Relaxed structures from a DFT study of Co(CH3)Cl adsorbed on Al/Co-terminated CoAl(110)

They can include metastable forms and reference structures, such as a clean host or a free molecule. Learned potentials proposed many of the starting structures, and made any amorphous part.

A slab (Al32CClCo33H3, net moment 0.8 μB), relaxed in rev-vdW-DF2 with the first 32 atoms held:
70
Lattice="9.8332 0 0 -3.2777 9.2708 0 0 0 22.5" pbc="T T F"
Al 0 0 6
Co 2.458 0 6
Al 4.917 0 6
Co 7.375 0 6
Co -0.819 2.318 6
Al 1.639 2.318 6
Co 4.097 2.318 6
Al 6.555 2.318 6
Al -1.639 4.635 6
Co 0.819 4.635 6
Al 3.278 4.635 6
Co 5.736 4.635 6
Co -2.458 6.953 6
Al 0 6.953 6
Co 2.458 6.953 6
Al 4.917 6.953 6
Co 0.819 1.159 8.007
Al 3.278 1.159 8.007
Co 5.736 1.159 8.007
Al 8.194 1.159 8.007
Al 0 3.477 8.007
Co 2.458 3.477 8.007
Al 4.917 3.477 8.007
Co 7.375 3.477 8.007
Co -0.819 5.794 8.007
Al 1.639 5.794 8.007
Co 4.097 5.794 8.007
Al 6.555 5.794 8.007
Al -1.639 8.112 8.007
Co 0.819 8.112 8.007
Al 3.278 8.112 8.007
Co 5.736 8.112 8.007
Al 0.007 0 10.045
Co 2.472 0.012 9.983
Al 4.931 0.005 10.001
Co -0.816 2.318 9.995
Al 1.645 2.332 10
Co 4.101 2.315 9.986
Al 6.556 2.302 10.001
Al 3.267 4.625 9.999
Co 5.729 4.618 9.983
Co 0.791 4.655 10.016
Al 4.919 6.946 10.045
Co 2.459 6.95 9.995
Co 7.37 6.957 10.007
Co 4.129 9.248 10.019
Al -1.639 4.638 10.053
Al -0.003 6.952 10.053
Co 5.762 1.14 11.932
Co 0.86 1.234 11.922
Co 7.353 3.394 11.929
Co 2.451 3.482 11.934
Co 4.039 5.731 11.922
Co 0.89 8.161 11.929
Al 6.496 5.683 12.013
Al -1.552 8.205 12.013
Al 8.213 1.148 12.111
Al 3.315 1.195 12.147
Al 4.896 3.429 12.147
Al 0 3.489 12.117
Co -0.839 5.807 12.141
Al 1.626 5.791 12.117
Al 3.295 8.097 12.111
Co 5.787 8.076 12.087
Co -2.401 6.914 13.708
C -0.808 5.781 14.211
Cl 5.758 8.099 14.367
H -0.894 4.74 14.557
H 0.151 6.193 14.559
H -1.537 6.308 14.991

A slab (Al32CClCo33H3, net moment 2.5 μB), relaxed in rev-vdW-DF2 with the first 32 atoms held:
70
Lattice="9.8332 0 0 -3.2777 9.2708 0 0 0 22.5" pbc="T T F"
Al 0 0 6
Co 2.458 0 6
Al 4.917 0 6
Co 7.375 0 6
Co -0.819 2.318 6
Al 1.639 2.318 6
Co 4.097 2.318 6
Al 6.555 2.318 6
Al -1.639 4.635 6
Co 0.819 4.635 6
Al 3.278 4.635 6
Co 5.736 4.635 6
Co -2.458 6.953 6
Al 0 6.953 6
Co 2.458 6.953 6
Al 4.917 6.953 6
Co 0.819 1.159 8.007
Al 3.278 1.159 8.007
Co 5.736 1.159 8.007
Al 8.194 1.159 8.007
Al 0 3.477 8.007
Co 2.458 3.477 8.007
Al 4.917 3.477 8.007
Co 7.375 3.477 8.007
Co -0.819 5.794 8.007
Al 1.639 5.794 8.007
Co 4.097 5.794 8.007
Al 6.555 5.794 8.007
Al -1.639 8.112 8.007
Co 0.819 8.112 8.007
Al 3.278 8.112 8.007
Co 5.736 8.112 8.007
Co 2.458 0.002 9.997
Co 7.369 -0.001 9.992
Al 1.637 2.319 10.013
Co 4.099 2.312 9.992
Al 6.552 2.313 10.023
Co 9.002 2.332 10.021
Co 0.807 4.644 10.011
Al 3.275 4.635 10.011
Co 5.753 4.629 10.022
Al 8.189 4.627 10.037
Co -2.446 6.945 10.011
Al 0.014 6.973 9.984
Co 2.46 6.953 9.997
Al 4.918 6.952 10.013
Al -3.277 9.268 10.011
Al 1.636 9.268 10.016
Co 5.721 1.137 11.932
Co 0.817 1.163 11.933
Co 2.457 3.468 11.932
Co 4.102 5.793 11.933
Co 0.81 8.099 11.932
Co 5.728 8.108 11.932
Co 7.343 3.431 12.046
Co -0.792 5.833 11.953
Al 3.267 1.148 12.141
Al 8.219 1.117 12.093
Al 4.869 3.485 12.093
Al 1.66 5.777 12.137
Al -1.662 8.126 12.137
Al 3.272 8.098 12.142
Al 0.036 3.477 12.171
Al 6.544 5.828 12.172
Co -1.412 4.955 13.848
Cl 7.147 3.151 14.317
H -0.027 6.915 14.952
C -0.639 6.048 15.222
H -0.037 5.32 15.795
H -1.525 6.372 15.798

A slab (Al32CClCo33H3, net moment 2.1 μB), relaxed in rev-vdW-DF2 with the first 32 atoms held:
70
Lattice="9.8332 0 0 -3.2777 9.2708 0 0 0 22.5" pbc="T T F"
Al 0 0 6
Co 2.458 0 6
Al 4.917 0 6
Co 7.375 0 6
Co -0.819 2.318 6
Al 1.639 2.318 6
Co 4.097 2.318 6
Al 6.555 2.318 6
Al -1.639 4.635 6
Co 0.819 4.635 6
Al 3.278 4.635 6
Co 5.736 4.635 6
Co -2.458 6.953 6
Al 0 6.953 6
Co 2.458 6.953 6
Al 4.917 6.953 6
Co 0.819 1.159 8.007
Al 3.278 1.159 8.007
Co 5.736 1.159 8.007
Al 8.194 1.159 8.007
Al 0 3.477 8.007
Co 2.458 3.477 8.007
Al 4.917 3.477 8.007
Co 7.375 3.477 8.007
Co -0.819 5.794 8.007
Al 1.639 5.794 8.007
Co 4.097 5.794 8.007
Al 6.555 5.794 8.007
Al -1.639 8.112 8.007
Co 0.819 8.112 8.007
Al 3.278 8.112 8.007
Co 5.736 8.112 8.007
Co 2.458 0 10.014
Al 4.915 0.002 10.041
Co 7.375 -0.001 9.987
Co -0.791 2.298 10.019
Co 4.1 2.328 9.987
Al 6.563 2.326 10
Co 0.82 4.636 9.987
Al 3.28 4.645 10.003
Co 5.735 4.636 9.987
Al 8.189 4.625 10
Al 4.908 6.947 10.003
Co 7.366 6.946 9.987
Al -0.002 6.954 10.04
Co 2.434 6.97 10.009
Al 0.005 0.004 10.059
Al 1.637 2.311 10.06
Co 5.778 1.209 11.92
Co 2.48 3.545 11.936
Co 7.386 3.469 11.932
Co -0.852 5.738 11.92
Co 4.081 5.806 11.93
Co 5.678 8.067 11.934
Al 3.332 1.252 12.027
Al -1.708 8.029 12.027
Al 8.175 1.149 12.084
Al 0.004 3.497 12.084
Al 4.94 3.515 12.146
Al 1.635 5.797 12.106
Al 6.527 5.759 12.146
Co 0.807 8.12 12.062
Al 3.273 8.114 12.105
Co 0.833 1.148 12.19
Co 2.423 0.023 13.758
H 0.128 1.66 13.89
C 0.94 1.061 14.409
Cl 0.835 8.114 14.386
H 0.386 0.322 15.013
H 1.457 1.808 15.037

A slab (Al32CClCo33H3, net moment 2.1 μB), relaxed in rev-vdW-DF2 with the first 32 atoms held:
70
Lattice="9.8332 0 0 -3.2777 9.2708 0 0 0 22.5" pbc="T T F"
Al 0 0 6
Co 2.458 0 6
Al 4.917 0 6
Co 7.375 0 6
Co -0.819 2.318 6
Al 1.639 2.318 6
Co 4.097 2.318 6
Al 6.555 2.318 6
Al -1.639 4.635 6
Co 0.819 4.635 6
Al 3.278 4.635 6
Co 5.736 4.635 6
Co -2.458 6.953 6
Al 0 6.953 6
Co 2.458 6.953 6
Al 4.917 6.953 6
Co 0.819 1.159 8.007
Al 3.278 1.159 8.007
Co 5.736 1.159 8.007
Al 8.194 1.159 8.007
Al 0 3.477 8.007
Co 2.458 3.477 8.007
Al 4.917 3.477 8.007
Co 7.375 3.477 8.007
Co -0.819 5.794 8.007
Al 1.639 5.794 8.007
Co 4.097 5.794 8.007
Al 6.555 5.794 8.007
Al -1.639 8.112 8.007
Co 0.819 8.112 8.007
Al 3.278 8.112 8.007
Co 5.736 8.112 8.007
Co 2.467 0.006 9.987
Al 4.925 0.006 10.003
Co -0.82 2.317 9.987
Al 1.644 2.328 10
Co 4.098 2.317 9.987
Al 6.553 2.308 10.003
Al 3.27 4.627 10
Co 5.733 4.625 9.987
Co 0.791 4.655 10.019
Co -2.458 6.953 10.014
Co 2.458 6.954 9.987
Al 4.918 6.951 10.04
Al -3.276 9.27 10.04
Co 4.121 9.254 10.009
Al -1.637 4.642 10.06
Al -0.005 6.949 10.06
Co 5.753 1.147 11.93
Co 0.853 1.215 11.919
Co 7.352 3.407 11.935
Co 2.448 3.484 11.932
Co 4.055 5.744 11.92
Co 0.877 8.156 11.935
Al 6.501 5.701 12.028
Al -1.569 8.194 12.028
Al 3.307 1.194 12.146
Al 8.198 1.156 12.104
Al 4.893 3.438 12.146
Al -0.003 3.456 12.084
Al 1.657 5.804 12.084
Al 3.282 8.109 12.105
Co 5.748 8.104 12.062
Co -0.834 5.804 12.19
Co -2.428 6.932 13.759
H -0.13 5.304 13.89
C -0.953 5.885 14.413
Cl 5.723 8.125 14.385
H -1.467 5.124 15.026
H -0.408 6.62 15.03
